Relaxed surfaces of ZnAlCrSe4 (Imma)

Miller indices refer to the conventional cell with roughly a = 7.5 Å, b = 7.5 Å, c = 10.6 Å. A slab's termination, or an adsorbate's site, needn't be the most stable one. Unless it was free, the lattice is the bulk crystal's, which may come from another functional.

A (110) slab (8 Al, 8 Cr, 32 Se and 8 Zn atoms), relaxed in r2SCAN with the first 26 atoms held:
56
Lattice="10.5579 0 0 0 10.5703 0 0 0 24.8379" pbc="T T F"
Se 0.102 2.739 11.003
Se 2.55 5.181 11.004
Se 5.381 8.024 11.003
Se 7.829 10.467 11.004
Al 5.285 0 11.099
Cr 2.645 2.643 11.099
Al 0.006 5.285 11.099
Cr 7.924 7.928 11.099
Se 2.741 0.104 11.194
Se 5.189 2.546 11.196
Se 8.02 5.389 11.194
Se 10.467 7.832 11.196
Zn 9.246 1.309 12.419
Zn 3.967 6.594 12.419
Se 5.192 0.104 13.643
Se 2.745 2.546 13.642
Se 10.471 5.389 13.643
Se 8.024 7.832 13.642
Al 2.648 0 13.739
Cr 5.288 2.643 13.739
Al 7.927 5.285 13.739
Cr 0.009 7.928 13.739
Se 7.831 2.739 13.835
Se 5.383 5.181 13.834
Se 2.552 8.024 13.835
Se 0.104 10.467 13.834
Se 5.281 5.431 8.14
Se 10.369 0.113 8.17
Se 8.055 2.65 8.164
Se 2.747 7.748 8.188
Se 0.135 5.062 8.441
Se 2.528 2.814 8.508
Zn 8.59 5.965 8.537
Se 7.698 8.071 8.46
Se 5.453 10.458 8.49
Cr 0.006 2.572 8.593
Cr 5.209 7.937 8.594
Al 7.94 0.284 8.651
Al 2.917 5.315 8.655
Zn 6.524 3.913 9.633
Zn 1.287 9.232 9.577
Zn 6.691 9.196 15.207
Zn 1.368 3.949 15.263
Al 10.293 0.033 16.183
Cr 8 2.652 16.245
Al 5.269 5.572 16.187
Cr 2.649 7.862 16.246
Zn 4.639 0.665 16.296
Se 7.755 5.172 16.347
Se 0.127 8.104 16.33
Se 5.512 2.781 16.373
Se 2.525 10.353 16.394
Se 7.929 0.146 16.7
Se 10.462 2.464 16.651
Se 2.841 5.402 16.669
Se 5.158 7.938 16.677

A (110) slab with CO added as an adsorbate (8 Al, 1 C, 8 Cr, 1 O, 32 Se and 8 Zn atoms), relaxed in r2SCAN with the first 29 atoms held:
58
Lattice="10.5579 0 0 0 10.5703 0 0 0 24.8379" pbc="T T F"
Se 10.369 0.113 6.92
Se 8.055 2.65 6.914
Se 5.281 5.431 6.89
Se 2.747 7.748 6.938
Se 0.135 5.062 7.191
Se 7.698 8.071 7.21
Se 5.453 10.458 7.24
Cr 0.006 2.572 7.343
Se 2.528 2.814 7.258
Zn 8.59 5.965 7.287
Cr 5.209 7.937 7.344
Al 7.94 0.284 7.401
Al 2.917 5.315 7.405
Zn 1.287 9.232 8.327
Zn 6.524 3.913 8.383
Al 5.285 0 9.849
Cr 2.645 2.643 9.849
Se 0.102 2.739 9.753
Se 2.55 5.181 9.754
Al 0.006 5.285 9.849
Cr 7.924 7.928 9.849
Se 5.381 8.024 9.753
Se 7.829 10.467 9.754
Se 2.741 0.104 9.944
Se 5.189 2.546 9.946
Se 8.02 5.389 9.944
Se 10.467 7.832 9.946
Zn 9.246 1.309 11.169
Zn 3.967 6.594 11.169
Se 2.775 2.516 12.449
Se 5.453 5.186 12.431
Se 8.041 7.839 12.409
Se 0.108 10.441 12.44
Se 5.241 0.083 12.509
Cr 5.332 2.669 12.48
Se 7.854 2.783 12.507
Se 10.529 5.36 12.452
Cr 0.032 7.908 12.515
Al 2.624 10.525 12.455
Se 2.57 8.008 12.563
Al 8.03 5.34 12.707
Zn 1.378 3.928 14.005
Zn 6.701 9.179 14.01
Al 10.325 0.039 14.822
Al 5.257 5.517 14.817
Zn 4.424 0.895 14.854
Cr 8.027 2.638 14.934
Se 5.55 2.857 15.142
Cr 2.645 7.856 15.067
Se 0.097 8.101 15.058
Se 2.45 10.357 15.138
Se 7.772 5.175 15.151
Se 7.981 0.154 15.413
Se 10.472 2.454 15.35
Se 2.861 5.348 15.38
Se 5.186 7.861 15.42
C 2.502 7.85 17.087
O 2.408 7.844 18.213

A (110) slab with CO added as an adsorbate (8 Al, 1 C, 8 Cr, 1 O, 32 Se and 8 Zn atoms), relaxed in r2SCAN with the first 29 atoms held:
58
Lattice="10.5579 0 0 0 10.5703 0 0 0 24.8379" pbc="T T F"
Se 10.369 0.113 6.92
Se 8.055 2.65 6.914
Se 5.281 5.431 6.89
Se 2.747 7.748 6.938
Se 0.135 5.062 7.191
Se 7.698 8.071 7.21
Se 5.453 10.458 7.24
Cr 0.006 2.572 7.343
Se 2.528 2.814 7.258
Zn 8.59 5.965 7.287
Cr 5.209 7.937 7.344
Al 7.94 0.284 7.401
Al 2.917 5.315 7.405
Zn 1.287 9.232 8.327
Zn 6.524 3.913 8.383
Al 5.285 0 9.849
Cr 2.645 2.643 9.849
Se 0.102 2.739 9.753
Se 2.55 5.181 9.754
Al 0.006 5.285 9.849
Cr 7.924 7.928 9.849
Se 5.381 8.024 9.753
Se 7.829 10.467 9.754
Se 2.741 0.104 9.944
Se 5.189 2.546 9.946
Se 8.02 5.389 9.944
Se 10.467 7.832 9.946
Zn 9.246 1.309 11.169
Zn 3.967 6.594 11.169
Al 2.58 0.005 12.45
Se 2.765 2.541 12.447
Se 5.444 5.19 12.431
Se 10.525 5.372 12.44
Se 8.031 7.843 12.402
Se 5.224 0.089 12.505
Cr 5.324 2.675 12.479
Se 7.844 2.791 12.501
Cr 0.014 7.922 12.506
Se 2.543 8.037 12.508
Se 0.08 10.461 12.53
Al 8.026 5.344 12.705
Zn 1.382 3.97 14.012
Zn 6.695 9.175 13.999
Zn 4.447 0.892 14.843
Al 5.262 5.52 14.819
Cr 8.027 2.649 14.925
Cr 2.67 7.836 14.929
Al 10.379 0.006 15.005
Se 0.143 8.038 15.039
Se 7.772 5.184 15.148
Se 2.491 10.322 15.147
Se 5.548 2.864 15.154
Se 10.468 2.503 15.32
Se 7.964 0.165 15.38
Se 2.856 5.395 15.369
Se 5.165 7.871 15.382
C 0.008 10.502 17.118
O 0.06 10.449 18.243

A (110) slab with CO added as an adsorbate (8 Al, 1 C, 8 Cr, 1 O, 32 Se and 8 Zn atoms), relaxed in r2SCAN with the first 29 atoms held:
58
Lattice="10.5579 0 0 0 10.5703 0 0 0 24.8379" pbc="T T F"
Se 10.369 0.113 6.92
Se 8.055 2.65 6.914
Se 5.281 5.431 6.89
Se 2.747 7.748 6.938
Se 0.135 5.062 7.191
Se 7.698 8.071 7.21
Se 5.453 10.458 7.24
Cr 0.006 2.572 7.343
Se 2.528 2.814 7.258
Zn 8.59 5.965 7.287
Cr 5.209 7.937 7.344
Al 7.94 0.284 7.401
Al 2.917 5.315 7.405
Zn 1.287 9.232 8.327
Zn 6.524 3.913 8.383
Al 5.285 0 9.849
Cr 2.645 2.643 9.849
Se 0.102 2.739 9.753
Se 2.55 5.181 9.754
Al 0.006 5.285 9.849
Cr 7.924 7.928 9.849
Se 5.381 8.024 9.753
Se 7.829 10.467 9.754
Se 2.741 0.104 9.944
Se 5.189 2.546 9.946
Se 8.02 5.389 9.944
Se 10.467 7.832 9.946
Zn 9.246 1.309 11.169
Zn 3.967 6.594 11.169
Se 5.232 0.093 12.421
Se 2.757 2.555 12.432
Se 5.431 5.174 12.448
Se 8.032 7.837 12.404
Se 0.134 10.458 12.448
Al 2.695 0.036 12.474
Cr 5.299 2.633 12.475
Se 7.834 2.777 12.512
Se 10.514 5.367 12.469
Cr 0.017 7.92 12.509
Se 2.545 8.042 12.513
Al 8.009 5.332 12.707
Zn 6.652 9.219 13.904
Zn 1.374 3.93 14.03
Al 10.342 0.031 14.825
Al 5.232 5.504 14.828
Cr 7.974 2.626 14.941
Cr 2.648 7.876 14.938
Se 5.467 2.751 15.07
Se 0.134 8.121 15.065
Se 2.534 10.386 15.077
Se 7.718 5.154 15.167
Se 5.155 7.892 15.349
Se 7.961 0.132 15.374
Se 10.439 2.445 15.363
Se 2.836 5.413 15.389
Zn 4.614 0.671 15.648
C 5.481 10.373 17.326
O 5.813 10.033 18.346

A (110) slab (8 Al, 8 Cr, 32 Se and 8 Zn atoms), relaxed in r2SCAN with the first 29 atoms held:
56
Lattice="10.5579 0 0 0 10.5703 0 0 0 24.8379" pbc="T T F"
Se 10.369 0.113 6.92
Se 8.055 2.65 6.914
Se 5.281 5.431 6.89
Se 2.747 7.748 6.938
Se 0.135 5.062 7.191
Se 7.698 8.071 7.21
Se 5.453 10.458 7.24
Cr 0.006 2.572 7.343
Se 2.528 2.814 7.258
Zn 8.59 5.965 7.287
Cr 5.209 7.937 7.344
Al 7.94 0.284 7.401
Al 2.917 5.315 7.405
Zn 1.287 9.232 8.327
Zn 6.524 3.913 8.383
Al 5.285 0 9.849
Cr 2.645 2.643 9.849
Se 0.102 2.739 9.753
Se 2.55 5.181 9.754
Al 0.006 5.285 9.849
Cr 7.924 7.928 9.849
Se 5.381 8.024 9.753
Se 7.829 10.467 9.754
Se 2.741 0.104 9.944
Se 5.189 2.546 9.946
Se 8.02 5.389 9.944
Se 10.467 7.832 9.946
Zn 9.246 1.309 11.169
Zn 3.967 6.594 11.169
Se 2.768 2.537 12.448
Se 5.447 5.189 12.436
Se 8.032 7.841 12.407
Se 0.108 10.444 12.441
Se 5.237 0.086 12.508
Cr 5.328 2.67 12.485
Se 7.851 2.785 12.509
Se 10.527 5.361 12.451
Cr 0.015 7.909 12.508
Se 2.547 8.032 12.515
Al 2.623 10.569 12.461
Al 8.03 5.342 12.716
Zn 1.38 3.94 14.032
Zn 6.706 9.178 14.024
Al 10.343 0.025 14.829
Al 5.252 5.52 14.823
Zn 4.422 0.885 14.865
Cr 8.029 2.632 14.937
Cr 2.659 7.843 14.938
Se 0.133 8.087 15.048
Se 5.547 2.85 15.137
Se 7.769 5.172 15.156
Se 2.459 10.327 15.157
Se 10.475 2.448 15.349
Se 7.996 0.148 15.415
Se 2.846 5.394 15.376
Se 5.156 7.871 15.389

A (110) slab (8 Al, 8 Cr, 32 Se and 8 Zn atoms), relaxed in HSE06+D4 with the first 29 atoms held:
56
Lattice="10.5579 0 0 0 10.5703 0 0 0 24.8379" pbc="T T F"
Se 10.369 0.113 6.92
Se 8.055 2.65 6.914
Se 5.281 5.431 6.89
Se 2.747 7.748 6.938
Se 0.135 5.062 7.191
Se 7.698 8.071 7.21
Se 5.453 10.458 7.24
Cr 0.006 2.572 7.343
Se 2.528 2.814 7.258
Zn 8.59 5.965 7.287
Cr 5.209 7.937 7.344
Al 7.94 0.284 7.401
Al 2.917 5.315 7.405
Zn 1.287 9.232 8.327
Zn 6.524 3.913 8.383
Al 5.285 0 9.849
Cr 2.645 2.643 9.849
Se 0.102 2.739 9.753
Se 2.55 5.181 9.754
Al 0.006 5.285 9.849
Cr 7.924 7.928 9.849
Se 5.381 8.024 9.753
Se 7.829 10.467 9.754
Se 2.741 0.104 9.944
Se 5.189 2.546 9.946
Se 8.02 5.389 9.944
Se 10.467 7.832 9.946
Zn 9.246 1.309 11.169
Zn 3.967 6.594 11.169
Al 2.639 0.005 12.433
Se 2.779 2.53 12.414
Se 7.839 2.8 12.449
Se 5.47 5.174 12.365
Se 10.522 5.372 12.408
Se 8.048 7.833 12.37
Se 0.133 10.429 12.376
Se 5.232 0.097 12.457
Cr 5.327 2.67 12.45
Cr 0.02 7.912 12.47
Se 2.537 8.049 12.458
Al 8.029 5.34 12.636
Zn 1.379 3.946 13.948
Zn 6.704 9.189 13.921
Al 10.33 0.022 14.738
Al 5.272 5.537 14.728
Zn 4.432 0.897 14.879
Cr 8.032 2.645 14.868
Cr 2.664 7.853 14.871
Se 0.14 8.105 14.994
Se 5.556 2.875 15.067
Se 7.773 5.183 15.069
Se 2.456 10.335 15.054
Se 10.475 2.435 15.246
Se 7.993 0.164 15.31
Se 2.871 5.406 15.26
Se 5.155 7.878 15.287

A (110) slab with CO added as an adsorbate (8 Al, 1 C, 8 Cr, 1 O, 32 Se and 8 Zn atoms), relaxed in HSE06+D4 with the first 29 atoms held:
58
Lattice="10.5579 0 0 0 10.5703 0 0 0 24.8379" pbc="T T F"
Se 10.369 0.113 6.92
Se 8.055 2.65 6.914
Se 5.281 5.431 6.89
Se 2.747 7.748 6.938
Se 0.135 5.062 7.191
Se 7.698 8.071 7.21
Se 5.453 10.458 7.24
Cr 0.006 2.572 7.343
Se 2.528 2.814 7.258
Zn 8.59 5.965 7.287
Cr 5.209 7.937 7.344
Al 7.94 0.284 7.401
Al 2.917 5.315 7.405
Zn 1.287 9.232 8.327
Zn 6.524 3.913 8.383
Al 5.285 0 9.849
Cr 2.645 2.643 9.849
Se 0.102 2.739 9.753
Se 2.55 5.181 9.754
Al 0.006 5.285 9.849
Cr 7.924 7.928 9.849
Se 5.381 8.024 9.753
Se 7.829 10.467 9.754
Se 2.741 0.104 9.944
Se 5.189 2.546 9.946
Se 8.02 5.389 9.944
Se 10.467 7.832 9.946
Zn 9.246 1.309 11.169
Zn 3.967 6.594 11.169
Se 2.786 2.509 12.413
Cr 5.333 2.668 12.449
Se 5.474 5.171 12.364
Se 10.527 5.369 12.411
Se 8.057 7.829 12.371
Se 0.129 10.426 12.38
Al 2.638 10.536 12.431
Se 5.241 0.089 12.457
Se 7.842 2.799 12.451
Cr 0.036 7.909 12.475
Se 2.56 8.029 12.499
Al 8.034 5.337 12.633
Zn 1.388 3.932 13.931
Zn 6.712 9.182 13.919
Al 10.324 0.034 14.741
Al 5.277 5.535 14.727
Zn 4.474 0.86 14.84
Cr 8.03 2.649 14.867
Cr 2.654 7.868 14.973
Se 0.109 8.115 15.002
Se 5.556 2.863 15.069
Se 7.772 5.183 15.068
Se 2.458 10.364 15.051
Se 7.987 0.167 15.315
Se 10.474 2.44 15.251
Se 2.889 5.37 15.273
Se 5.186 7.869 15.319
C 2.515 7.848 17.02
O 2.425 7.83 18.138
